Relaxed surfaces of AsTe5 (Cmmm)

Miller indices refer to the conventional cell with roughly a = 4.3 Å, b = 14.4 Å, c = 6.1 Å. A slab's termination, or an adsorbate's site, needn't be the most stable one. Unless it was free, the lattice is the bulk crystal's, which may come from another functional.

A (130) slab with H added as an adsorbate (3 As, 1 H and 15 Te atoms), relaxed in RPBE with the first 11 atoms held:
19
Lattice="6.2767 0 0 0 9.5806 0 0 0 21.0552" pbc="T T F"
Te 0 5.722 5.941
Te 3.138 2.935 6.123
Te 3.138 9.445 6.239
Te 3.138 6.003 6.311
Te 0 9.322 6.343
As 0 3.007 6.39
Te 0 2.969 9.067
Te 3.138 3.154 9.24
As 0 0 9.278
Te 3.138 0 9.278
Te 3.138 6.427 9.315
Te 0.011 6.56 9.326
As 0.221 6.366 11.998
Te 6.266 0.204 12.215
Te 3.208 3.481 12.238
Te 3.117 0.182 12.403
H 4.886 6.655 12.368
Te 0.084 3.674 12.506
Te 2.963 6.755 12.594

A (130) slab with H added as an adsorbate (3 As, 1 H and 15 Te atoms), relaxed in RPBE with the first 11 atoms held:
19
Lattice="6.2767 0 0 0 9.5806 0 0 0 21.0552" pbc="T T F"
Te 0 5.722 5.941
Te 3.138 2.935 6.123
Te 3.138 9.445 6.239
Te 3.138 6.003 6.311
Te 0 9.322 6.343
As 0 3.007 6.39
Te 0 2.969 9.067
Te 3.138 3.154 9.24
As 0 0 9.278
Te 3.138 0 9.278
Te 3.138 6.427 9.315
Te 6.243 6.641 9.45
As 6.138 6.954 12.18
Te 3.097 0.262 12.293
Te 6.17 0.062 12.393
Te 3.492 3.616 12.529
Te 3.477 6.613 12.576
Te 0.361 3.608 12.711
H 0.362 3.786 14.386

A (130) slab with H added as an adsorbate (3 As, 1 H and 15 Te atoms), relaxed in RPBE with the first 11 atoms held:
19
Lattice="6.2767 0 0 0 9.5806 0 0 0 21.0552" pbc="T T F"
Te 0 5.722 5.941
Te 3.138 2.935 6.123
Te 3.138 9.445 6.239
Te 3.138 6.003 6.311
Te 0 9.322 6.343
As 0 3.007 6.39
Te 0 2.969 9.067
Te 3.138 3.154 9.24
As 0 0 9.278
Te 3.138 0 9.278
Te 3.138 6.427 9.315
Te 6.23 6.626 9.435
As 6.032 6.536 12.146
H 0.195 1.773 12.243
Te 3.152 3.584 12.344
Te 3.348 0.126 12.367
Te 3.269 6.683 12.525
Te 0.202 0.084 12.57
Te 6.143 4.001 12.795

A (130) slab (3 As and 15 Te atoms), relaxed in RPBE with the first 11 atoms held:
18
Lattice="6.2767 0 0 0 9.5806 0 0 0 21.0552" pbc="T T F"
Te 0 5.722 5.941
Te 3.138 2.935 6.123
Te 3.138 9.445 6.239
Te 3.138 6.003 6.311
Te 0 9.322 6.343
As 0 3.007 6.39
Te 0 2.969 9.067
Te 3.138 3.154 9.24
As 0 0 9.278
Te 3.138 0 9.278
Te 3.138 6.427 9.315
Te 6.23 6.593 9.42
As 6.121 6.511 12.142
Te 0.071 0.223 12.253
Te 3.171 3.499 12.267
Te 3.248 0.152 12.37
Te 3.423 6.668 12.538
Te 6.215 3.749 12.561

A (130) slab with OH added as an adsorbate (3 As, 1 H, 1 O and 15 Te atoms), relaxed in RPBE with the first 11 atoms held:
20
Lattice="6.2767 0 0 0 9.5806 0 0 0 21.0552" pbc="T T F"
Te 0 5.722 5.941
Te 3.138 2.935 6.123
Te 3.138 9.445 6.239
Te 3.138 6.003 6.311
Te 0 9.322 6.343
As 0 3.007 6.39
Te 0 2.969 9.067
Te 3.138 3.154 9.24
As 0 0 9.278
Te 3.138 0 9.278
Te 3.138 6.427 9.315
Te 0 6.692 9.466
Te 3.138 0.095 12.346
Te 0 0.168 12.319
Te 3.138 3.56 12.35
Te 3.138 6.579 12.557
Te 0 3.726 12.756
As 0 6.492 12.912
O 0 6.593 14.75
H 0 7.537 14.998

A (130) slab with OH added as an adsorbate (3 As, 1 H, 1 O and 15 Te atoms), relaxed in RPBE with the first 11 atoms held:
20
Lattice="6.2767 0 0 0 9.5806 0 0 0 21.0552" pbc="T T F"
Te 0 5.722 5.941
Te 3.138 2.935 6.123
Te 3.138 9.445 6.239
Te 3.138 6.003 6.311
Te 0 9.322 6.343
As 0 3.007 6.39
Te 0 2.969 9.067
Te 3.138 3.154 9.24
As 0 0 9.278
Te 3.138 0 9.278
Te 3.138 6.427 9.315
Te 6.238 6.656 9.441
As 6.115 6.934 12.14
Te 6.233 0.135 12.336
Te 3.211 3.452 12.264
Te 3.153 0.243 12.365
Te 0.066 3.748 12.35
Te 3.406 6.759 12.48
O 0.067 4.073 14.36
H 0.053 3.197 14.786

A (130) slab (3 As and 15 Te atoms), relaxed in RPBE with the first 11 atoms held:
18
Lattice="6.2767 0 0 0 9.5806 0 0 0 21.0552" pbc="T T F"
Te 0 5.722 5.941
Te 3.138 2.935 6.123
Te 3.138 9.445 6.239
Te 3.138 6.003 6.311
Te 0 9.322 6.343
As 0 3.007 6.39
Te 0 2.969 9.067
Te 3.138 3.154 9.24
As 0 0 9.278
Te 3.138 0 9.278
Te 3.138 6.427 9.315
Te 0 6.635 9.444
As 0 6.592 12.135
Te 0 0.2 12.236
Te 3.138 0.139 12.339
Te 3.138 3.551 12.265
Te 3.138 6.67 12.468
Te 0 3.834 12.585

A (130) slab with N added as an adsorbate (3 As, 1 N and 15 Te atoms), relaxed in RPBE with the first 11 atoms held:
19
Lattice="6.2767 0 0 0 9.5806 0 0 0 21.0552" pbc="T T F"
Te 0 5.722 5.941
Te 3.138 2.935 6.123
Te 3.138 9.445 6.239
Te 3.138 6.003 6.311
Te 0 9.322 6.343
As 0 3.007 6.39
Te 0 2.969 9.067
Te 3.138 3.154 9.24
As 0 0 9.278
Te 3.138 0 9.278
Te 3.138 6.427 9.315
Te 0.028 6.548 9.381
As 5.988 6.181 12.118
Te 3.063 3.472 12.247
Te 6.219 0.3 12.285
Te 3.113 0.216 12.403
Te 6.168 3.343 12.586
Te 3.027 6.746 12.703
N 1.052 6.791 13.074

A (171) slab (14 As and 70 Te atoms), relaxed in r2SCAN+rVV10 with the first 30 atoms held:
84
Lattice="14.0073 0 0 -0.9282 14.6584 0 0 0 26.6053" pbc="T T F"
Te 1.608 1.425 11.226
Te 1.144 8.754 11.226
As 5.699 3.008 11.542
As 5.235 10.337 11.542
Te 9.791 4.59 11.857
Te 9.327 11.919 11.857
Te 4.391 0.423 12.422
Te 8.299 1.994 12.432
Te 0.018 6.182 12.413
Te 3.926 7.753 12.422
Te 7.835 9.324 12.432
Te -0.446 13.511 12.413
Te 12.534 3.586 12.987
Te 12.069 10.915 12.987
As 2.618 5.168 13.303
As 2.153 12.498 13.303
Te 6.709 6.751 13.618
Te 6.245 14.08 13.618
Te 11.408 1.013 14.174
Te 1.309 2.584 14.183
Te 5.217 4.155 14.192
Te 10.944 8.343 14.174
Te 0.845 9.913 14.183
Te 4.753 11.484 14.192
Te 9.452 5.747 14.748
Te 8.988 13.076 14.748
As 0 0 15.064
As -0.464 7.329 15.064
Te 4.091 1.582 15.379
Te 3.627 8.912 15.379
Te 8.889 6.996 7.186
Te 8.18 14.319 7.207
Te 13.033 1.036 7.399
Te 7.343 11.714 7.396
Te 7.306 4.772 7.934
As 11.167 6.147 8.337
Te 2.206 0.336 8.515
Te 1.652 7.604 8.523
As 11.251 13.414 8.481
Te 9.554 10.581 8.736
Te 10.212 3.619 8.781
Te 6.203 1.852 8.921
Te 0.37 5.193 8.912
Te 5.683 9.236 8.925
Te -0.312 12.377 8.985
Te 3.767 13.842 9.246
Te 4.361 6.584 9.4
As 8.558 0.759 9.654
Te 12.803 2.541 9.742
As 8.191 8.372 9.845
Te 12.502 9.913 10.073
Te 3.142 4.059 10.59
Te 6.97 5.649 10.632
Te 2.705 11.423 10.597
Te 10.874 7.216 10.74
Te 6.522 13.021 10.767
Te 10.473 14.455 10.82
Te 7.842 10.54 15.786
Te 11.792 11.974 15.838
Te 8.368 3.121 15.866
Te 12.272 4.688 15.974
Te 2.094 6.278 16.016
Te 1.602 13.572 16.008
Te 6.74 0.424 16.532
As 11.052 1.964 16.76
Te 6.44 7.796 16.864
As 10.684 9.578 16.951
Te 0.874 3.753 17.206
Te 0.54 11.153 17.359
Te 4.619 12.618 17.621
Te 13.56 1.101 17.681
Te 4.865 5.144 17.694
Te 13.039 8.485 17.684
Te 9.03 6.718 17.825
Te 8.76 14.414 17.869
Te 3.584 2.733 18.082
Te 3.029 10.001 18.091
As 7.064 11.581 18.125
As 8.076 4.19 18.268
Te 11.937 5.565 18.671
Te 6.209 9.301 19.207
Te 10.971 13.281 19.209
Te 10.354 3.341 19.42
Te 10.134 10.676 19.399

A (133) slab (7 As and 35 Te atoms), relaxed in r2SCAN+rVV10 with the first 18 atoms held:
42
Lattice="9.5117 0 0 1.3429 11.1953 0 0 0 27.1192" pbc="T T F"
Te 7.665 9.544 11.483
Te 1.343 9.558 11.492
Te 4.533 9.572 11.501
Te 6.986 5.098 12.223
As 4.066 5.28 12.34
Te 1.145 5.463 12.458
Te 0.467 1.017 13.198
Te 3.599 0.988 13.18
Te 6.789 1.003 13.189
Te 4.263 7.738 13.921
As 1.343 7.92 14.038
Te 7.934 8.103 14.156
Te 0.876 3.628 14.878
Te 4.066 3.643 14.887
Te 7.256 3.657 14.896
Te 1.54 10.378 15.618
As 8.132 10.56 15.736
Te 5.211 10.743 15.853
Te 1.455 8.452 7.277
Te 7.657 8.952 7.52
As 4.009 8.706 7.621
Te 6.437 0.186 8.67
Te 4.064 11.09 8.726
As 0.047 0.005 9.272
Te 1.245 6.534 9.62
Te 4.11 6.848 9.67
Te 7.472 7.118 9.72
Te 0.336 2.376 10.373
Te 3.946 2.861 10.742
As 6.624 2.762 11.013
Te 1.332 6.416 16.397
Te 7.435 6.048 16.567
Te 4.359 6.165 16.72
Te 7.023 1.875 17.223
As 3.781 1.692 17.45
Te 1.005 1.957 17.682
Te 8.144 8.923 18.01
Te 4.799 8.542 18.423
Te 1.915 8.822 18.463
Te 0.548 0.136 19.794
Te 3.91 0.363 19.778
Te 8.022 11.128 19.751

A (133) slab (10 As and 50 Te atoms), relaxed in r2SCAN+rVV10 with the first 18 atoms held:
60
Lattice="9.5117 0 0 1.3429 11.1953 0 0 0 32.2123" pbc="T T F"
Te 4.263 7.738 13.921
As 1.343 7.92 14.038
Te 7.934 8.103 14.156
Te 0.876 3.628 14.878
Te 4.066 3.643 14.887
Te 7.256 3.657 14.896
Te 1.54 10.378 15.618
As 8.132 10.56 15.736
Te 5.211 10.743 15.853
Te 1.343 6.283 16.585
Te 4.533 6.297 16.594
Te 7.665 6.269 16.576
Te 6.986 1.823 17.316
As 4.066 2.005 17.434
Te 1.145 2.188 17.551
Te 1.81 8.937 18.292
Te 4.942 8.909 18.273
Te 8.132 8.923 18.282
Te 2.013 8.53 7.272
Te 8.123 8.934 7.526
As 4.535 8.615 7.828
Te 7.195 0.19 8.734
Te 4.814 10.954 9.057
As 1.686 11.159 9.248
Te 1.553 6.529 9.43
Te 8.009 7.066 9.566
Te 4.529 6.707 9.726
Te 0.437 2.329 10.502
Te 3.99 3.008 10.665
As 6.557 2.843 10.941
Te 1.586 9.56 11.499
Te 4.912 9.588 11.619
Te 8.129 9.638 11.637
Te 7.07 5.094 12.24
Te 1.268 5.534 12.242
As 3.97 5.33 12.416
Te 0.601 1.09 13.131
Te 3.71 1.004 13.234
Te 6.822 1.062 13.161
Te 4.316 4.552 18.949
As 1.444 4.58 19.278
Te 7.937 4.667 19.625
Te 4.127 0.483 19.838
Te 7.416 0.193 20.019
Te 0.988 0.312 19.952
Te 1.614 7.148 20.679
As 8.414 7.29 21.003
Te 5.172 7.309 21.257
Te 1.481 3.107 21.615
Te 4.407 2.754 21.679
Te 7.497 2.793 21.659
Te 8.464 9.86 22.426
As 5.138 9.639 22.68
Te 2.448 9.892 23.012
Te 4.834 5.482 23.373
Te 8.265 5.856 23.356
Te 1.981 5.584 23.58
Te 1.985 8.067 25.041
Te 8.183 8.119 24.993
Te 5.45 8.761 25.097

A (241) slab (14 As and 70 Te atoms), relaxed in r2SCAN+rVV10 with the first 30 atoms held:
84
Lattice="11.2756 0 0 4.9501 18.5989 0 0 0 26.3286" pbc="T T F"
Te 4.761 1.72 11.312
Te 7.236 11.019 11.312
Te 11.947 2.721 11.44
Te 14.422 12.021 11.44
Te 7.857 3.722 11.569
Te 10.332 13.022 11.569
Te 3.362 4.339 12.003
Te 5.837 13.639 12.003
As 10.321 5.125 12.302
As 12.796 14.425 12.302
Te 6.004 5.911 12.602
Te 8.479 15.211 12.602
Te 12.784 6.528 13.036
Te 15.259 15.828 13.036
Te 8.695 7.529 13.164
Te 11.17 16.829 13.164
Te 4.606 8.53 13.293
Te 7.081 17.83 13.293
Te 11.386 9.148 13.727
Te 13.861 18.447 13.727
As 4.594 0.634 14.026
As 7.069 9.933 14.026
Te 11.553 1.42 14.326
Te 14.028 10.719 14.326
Te 7.058 2.037 14.76
Te 9.533 11.336 14.76
Te 2.968 3.038 14.888
Te 5.443 12.338 14.888
Te 10.154 4.039 15.017
Te 12.629 13.339 15.017
Te 9.07 9.78 7.507
As 0.194 0.116 7.613
Te 6.545 0.601 7.585
Te 7.156 11.716 7.681
Te 4.767 10.259 7.758
Te 2.473 1.28 7.986
Te 9.783 2.318 7.991
Te 5.849 3.24 8.004
Te 11.97 11.442 8.006
Te 12.116 4.027 8.243
Te 14.404 12.792 8.352
As 8.014 4.525 9.074
Te 3.598 5.461 9.139
As 10.491 14.049 9.126
Te 6.381 14.825 9.236
Te 12.836 15.229 9.375
Te 6.37 7.22 9.511
Te 10.666 6.126 9.551
Te 8.907 16.399 9.586
Te 2.463 8.007 9.7
Te 4.762 17.386 9.887
Te 8.809 8.686 10.228
Te 11.401 18.081 10.186
As 4.75 9.365 10.513
As 2.401 0.437 10.709
Te 11.763 10.277 10.86
Te 9.406 1.026 11.003
Te 7.984 14.033 15.326
Te 5.626 4.781 15.468
As 14.988 14.622 15.619
As 12.64 5.694 15.816
Te 8.581 6.373 16.101
Te 10.939 15.577 16.143
Te 6.303 16.272 16.441
Te 3.651 7.052 16.629
Te 13.433 17.259 16.742
Te 11.02 7.839 16.818
Te 6.724 8.933 16.778
Te 9.504 18.429 16.953
Te 11.009 0.233 17.093
As 6.899 1.009 17.202
Te 13.792 9.598 17.19
As 9.376 10.533 17.255
Te 2.986 2.267 17.977
Te 5.274 11.032 18.086
Te 5.419 3.617 18.322
Te 11.54 11.819 18.324
Te 7.607 12.741 18.338
Te 14.917 13.779 18.343
Te 10.234 3.343 18.647
Te 1.348 4.8 18.571
Te 10.845 14.457 18.744
As 5.92 14.942 18.716
Te 8.319 5.278 18.822

A (170) slab (6 As and 30 Te atoms), relaxed in r2SCAN+rVV10 with the first 16 atoms held:
36
Lattice="6.0552 0 0 0 16.2216 0 0 0 25.9626" pbc="T T F"
Te 3.028 4.516 10.811
Te 0 4.674 11.131
Te 0 13.953 11.151
Te 3.028 14.111 11.471
As 0 7.451 12.061
Te 3.028 7.451 12.061
Te 3.028 0.791 12.651
Te 0 0.949 12.972
Te 0 10.228 12.991
Te 3.028 10.386 13.311
As 0 3.725 13.902
Te 3.028 3.725 13.902
Te 3.028 13.287 14.492
Te 0 6.502 14.832
Te 0 13.445 14.812
Te 3.028 6.66 15.152
Te 3.028 12.369 7.183
Te 0 11.999 7.485
Te 3.028 14.96 8.269
As 0 14.983 8.69
Te 0 1.402 9.215
Te 0 8.414 9.325
Te 3.028 8.313 9.358
Te 3.028 1.682 9.702
As 0 11.093 10.08
Te 3.028 11.262 10.405
Te 3.028 16.136 15.557
As 0 0.084 15.883
Te 3.028 9.494 16.261
Te 0 2.762 16.637
Te 3.028 2.863 16.605
Te 0 9.774 16.748
As 0 12.415 17.272
Te 3.028 12.438 17.693
Te 0 15.399 18.478
Te 3.028 15.029 18.78

A (241) slab (7 As and 35 Te atoms), relaxed in r2SCAN+rVV10 with the first 16 atoms held:
42
Lattice="9.6232 0 0 -2.9001 10.8963 0 0 0 26.0289" pbc="T T F"
Te 6.177 8.661 10.878
Te 6.737 4.158 11.312
Te 3.921 10.845 11.44
Te 4.005 6.636 11.569
Te 4.565 2.133 12.003
As 2.016 8.655 12.302
Te 2.367 4.282 12.602
Te 0.026 10.675 13.036
Te 0.111 6.466 13.164
Te 0.195 2.257 13.293
Te -2.145 8.65 13.727
As 7.829 4.276 14.026
Te 5.28 10.799 14.326
Te 5.839 6.296 14.76
Te 5.924 2.087 14.888
Te 3.108 8.774 15.017
Te 7.637 7.16 7.349
Te 5.511 8.86 7.442
As 0.19 0.207 7.512
Te 7.856 1.967 7.815
Te 5.361 4.513 8.271
Te 5.776 0.118 8.625
Te 3.502 2.649 8.936
As 2.924 6.635 9.097
Te 1.247 4.594 9.213
Te 1.088 8.595 9.567
Te 1.184 0.192 9.987
Te -1.29 6.663 10.176
As 8.77 2.115 10.757
Te 3.446 4.25 15.61
As 0.823 10.755 15.918
Te 1.287 6.536 16.111
Te -0.951 8.798 16.479
Te 1.774 1.859 16.653
Te -0.82 4.19 16.906
As 6.754 5.98 17.246
Te 9.152 0.067 17.499
Te 7.105 1.988 17.778
Te 4.854 4.429 18.146
Te 4.356 0.024 18.622
Te 1.679 6.744 18.916
Te 3.315 8.911 18.929

A (023) slab (12 As and 60 Te atoms), relaxed in r2SCAN+rVV10 with the first 26 atoms held:
72
Lattice="8.3106 0 0 -2.0777 22.3892 0 0 0 25.9191" pbc="T T F"
Te 2.078 17.459 11.016
Te 6.233 17.459 11.016
Te 0 5.405 11.258
Te 4.155 5.405 11.258
As 0 15.472 11.575
As 4.155 15.472 11.575
Te 2.078 3.149 11.891
Te 6.233 3.149 11.891
Te 2.078 13.485 12.133
Te 6.233 13.485 12.133
Te 0 0.819 12.546
Te 4.155 0.819 12.546
Te 0 10.542 12.96
Te 4.155 10.542 12.96
Te 0 20.877 13.201
Te 4.155 20.877 13.201
As 2.078 8.555 13.518
As 6.233 8.555 13.518
Te 2.078 18.621 13.835
Te 6.233 18.621 13.835
Te 0 6.568 14.076
Te 4.155 6.568 14.076
Te 0 16.291 14.489
Te 4.155 16.291 14.489
Te 2.078 3.624 14.903
Te 6.233 3.624 14.903
Te -0.049 8.793 7.034
Te 4.146 18.54 7.044
Te 0.038 18.933 7.512
As 1.975 6.539 7.841
As 6.555 7.07 7.773
Te -0.089 4.98 7.879
Te 6.13 16.698 7.931
Te 2.058 16.757 7.897
Te 3.626 4.317 8.072
Te 2.362 1.899 8.647
Te 4.161 14.65 8.843
Te 6.21 1.651 8.969
Te 0.018 14.646 8.976
Te 2.093 12.074 9.144
Te 6.213 12.12 9.179
Te 4.175 10.097 9.545
As 4.186 0.171 9.798
Te 0.002 10.033 10.004
As 5.927 22.304 9.961
Te 0.01 19.988 10.106
Te 4.175 20.322 10.265
Te 2.139 7.577 10.358
Te 6.315 7.74 10.445
Te 1.883 13.948 15.014
Te 6.168 13.876 14.979
As 7.843 1.536 15.533
Te 3.924 11.644 15.574
As 3.87 1.688 15.75
Te -0.284 11.683 15.861
Te 4.08 21.903 16.035
Te 2.054 9.251 16.181
Te 6.259 9.272 16.204
Te 1.942 19.082 16.941
Te -0.055 7.2 17.075
As 0.085 17.286 17.084
Te 6.206 18.812 17.073
Te 2.123 0.072 17.224
Te 4.007 6.85 17.263
As 4.296 16.913 17.253
Te 1.936 4.931 17.65
Te 6.012 4.641 17.917
Te 0.205 1.906 18.062
Te 1.904 14.891 18.111
Te 6.092 15.069 18.142
Te 4.329 2.46 18.237
Te 4.018 13.289 18.657

A (241) slab (7 As and 35 Te atoms), relaxed in r2SCAN+rVV10 with the first 18 atoms held:
42
Lattice="9.6232 0 0 -2.9001 10.8963 0 0 0 27.3191" pbc="T T F"
Te 6.737 4.158 11.312
Te 3.921 10.845 11.44
Te 4.005 6.636 11.569
Te 4.565 2.133 12.003
As 2.016 8.655 12.302
Te 2.367 4.282 12.602
Te 0.026 10.675 13.036
Te 0.111 6.466 13.164
Te 0.195 2.257 13.293
Te -2.145 8.65 13.727
As 7.829 4.276 14.026
Te 5.28 10.799 14.326
Te 5.839 6.296 14.76
Te 5.924 2.087 14.888
Te 3.108 8.774 15.017
Te 3.668 4.271 15.451
As 1.119 10.794 15.75
Te 1.47 6.42 16.05
As 0.225 0.463 7.496
Te 5.945 8.988 7.759
Te 7.773 2.059 7.915
Te 5.784 0.164 8.717
Te 3.255 2.533 9.057
As 2.843 6.59 9.165
Te 1.118 4.492 9.328
Te 1.086 8.515 9.493
Te 1.494 0.376 9.879
Te -1.239 6.505 10.221
Te 6.457 8.714 10.53
As 8.69 2.333 10.805
Te 2.202 1.894 16.54
Te -0.925 8.503 16.689
Te -0.753 4.176 16.818
As 6.921 5.989 17.528
Te 9.135 0.089 17.639
Te 7.175 2.11 17.953
Te 4.868 4.417 18.257
Te 4.247 9.02 18.399
Te 2.109 10.74 18.443
Te 2.188 6.425 19.024
Te -0.054 8.056 19.476
Te 7.493 6.318 20.149

A (151) slab (10 As and 50 Te atoms), relaxed in r2SCAN+rVV10 with the first 22 atoms held:
60
Lattice="11.2756 0 0 1.9095 14.5631 0 0 0 25.2694" pbc="T T F"
Te 4.662 1.906 10.78
Te 5.616 9.188 10.78
Te 0.167 1.164 10.913
Te 1.121 8.445 10.913
Te 7.353 0.368 11.534
Te 8.307 7.649 11.534
Te 4.218 6.854 12.155
Te 5.173 14.135 12.155
Te 10.998 6.111 12.287
Te 11.953 13.393 12.287
As 6.682 5.345 12.635
As 7.636 12.627 12.635
Te 2.365 4.579 12.982
Te 3.319 11.86 12.982
Te 9.145 3.836 13.115
Te 10.1 11.118 13.115
Te 5.056 3.04 13.736
Te 6.01 10.322 13.736
Te 0.966 2.245 14.356
Te 1.921 9.526 14.356
Te 7.747 1.502 14.489
Te 8.701 8.783 14.489
Te 1.48 2.148 7.47
Te 9.697 9.281 7.66
Te 8.592 1.466 7.803
Te 4.484 0.732 7.866
Te 5.281 8.21 8.028
Te 8.825 13.82 8.103
Te 8.573 6.877 8.266
As 1.314 7.516 8.406
Te 11.056 5.41 8.469
Te 3.585 6.081 8.485
As 2.333 14.556 8.555
Te 4.609 13.074 8.715
Te 11.462 12.126 9.332
Te 6.498 4.204 9.922
Te 2.063 3.44 9.985
Te 7.479 11.558 9.957
Te 3.011 10.875 10.1
As 8.589 2.562 10.267
As 9.866 10.183 10.296
As 3.497 0.507 14.974
As 4.774 8.128 15.002
Te 12.262 14.378 15.17
Te 6.865 6.486 15.348
Te 11.3 7.25 15.285
Te 7.793 13.695 15.312
Te 3.811 13.127 15.937
Te 10.664 12.179 16.554
As 1.665 10.697 16.715
Te 9.778 4.609 16.785
Te 2.307 5.28 16.801
As 0.774 3.174 16.864
Te 4.79 3.813 17.004
Te 8.082 2.48 17.242
Te 6.447 11.433 17.166
Te 8.879 9.958 17.403
Te 4.771 9.224 17.467
Te 3.666 1.409 17.609
Te 11.883 8.541 17.799

A (171) slab (14 As and 70 Te atoms), relaxed in r2SCAN+rVV10 with the first 30 atoms held:
84
Lattice="14.0073 0 0 -0.9282 14.6584 0 0 0 26.5866" pbc="T T F"
Te 2.627 0.166 11.523
Te 6.535 1.737 11.532
Te 10.443 3.308 11.542
Te 2.163 7.496 11.523
Te 6.071 9.066 11.532
Te 9.979 10.637 11.542
Te 0.671 4.9 12.097
Te 0.207 12.229 12.097
As 4.762 6.482 12.413
As 4.298 13.811 12.413
Te 9.318 0.736 12.728
Te 8.854 8.065 12.728
Te 13.552 2.327 13.284
Te 3.453 3.898 13.293
Te 7.362 5.469 13.303
Te 13.088 9.656 13.284
Te 2.989 11.227 13.293
Te 6.898 12.798 13.303
Te 11.596 7.06 13.858
Te 11.132 14.39 13.858
As 2.145 1.314 14.174
As 1.68 8.643 14.174
Te 6.236 2.896 14.489
Te 5.772 10.225 14.489
Te 10.471 4.488 15.045
Te 10.007 11.817 15.045
Te 4.744 0.3 15.064
Te 0.372 6.059 15.054
Te 4.28 7.63 15.064
Te -0.092 13.388 15.054
As 0.228 0.221 7.608
Te 3.998 1.812 7.594
Te 3.714 8.796 7.683
Te 12.242 12.513 7.801
Te 7.528 10.641 7.921
Te 1.8 14.047 7.87
Te 8.294 3.111 8.077
Te 2.339 6.511 8.068
Te 11.931 4.605 8.192
Te 6.512 8.062 8.226
Te 7.188 0.446 8.265
Te 8.589 13.763 9.046
As 10.756 2.419 9.066
Te 0.457 11.184 9.15
As 10.597 9.454 9.282
Te 1.129 3.791 9.394
Te 5.297 5.318 9.736
Te 13.048 8.465 9.681
Te 9.192 7.127 9.764
Te 4.697 12.736 9.76
Te 13.641 1.193 10.066
Te 3.794 2.759 10.362
Te 3.204 10.04 10.432
As 7.147 11.724 10.388
As 7.669 4.324 10.635
Te 11.935 5.942 10.782
Te 11.507 13.34 11.064
Te 8.479 9.114 15.522
Te 8.979 1.854 15.804
As 13.245 3.472 15.951
Te 3.112 5.037 16.225
As 12.839 10.73 16.198
Te 2.775 12.415 16.155
Te 7.273 6.603 16.52
Te 11.722 0.669 16.823
Te 1.282 9.719 16.827
Te 1.61 2.478 16.85
Te 6.938 13.99 16.906
Te 5.778 4.005 17.192
As 9.389 13.001 17.304
Te 5.521 11.27 17.437
As 10.158 5.377 17.521
Te 11.397 8.691 17.541
Te -0.281 7.35 18.322
Te 8.983 3.19 18.395
Te -0.534 14.392 18.361
Te 4.568 1.285 18.519
Te 12.62 4.685 18.51
Te 4.178 8.407 18.716
Te 12.458 11.813 18.665
Te 7.743 9.942 18.785
Te 2.265 13.658 18.903
Te 2.909 5.984 18.993
As 6.679 7.575 18.978

A (151) slab (5 As and 25 Te atoms), relaxed in r2SCAN+rVV10 with the first 12 atoms held:
30
Lattice="7.3439 0 0 -1.4659 11.1799 0 0 0 25.4024" pbc="T T F"
Te -0.145 3.937 10.913
Te -0.29 11.166 11.534
Te 1.03 6.806 11.667
As 2.351 2.625 12.014
Te 2.206 9.624 12.361
Te 3.527 5.264 12.494
Te 4.848 1.312 13.115
Te 4.702 8.541 13.736
Te 6.023 4.181 13.869
As 0 0 14.216
Te -0.145 6.999 14.563
Te 1.176 2.639 14.696
Te 5.808 4.957 7.178
Te 1.109 4.428 7.533
As -0.126 8.167 7.995
Te 0.982 10.52 8
Te 2.18 6.826 8.635
Te 3.616 9.77 8.85
Te 3.5 2.636 9.365
As 4.815 4.983 9.714
Te 6.01 1.133 10.133
Te 5.86 7.98 10.257
Te 1.044 9.765 15.155
Te 3.775 1.342 15.868
Te 2.736 5.878 16.342
As 3.791 8.507 16.372
Te 4.893 4.195 16.634
Te 6.291 0.097 16.942
Te 5.822 7.457 17.727
Te -0.025 9.776 17.933
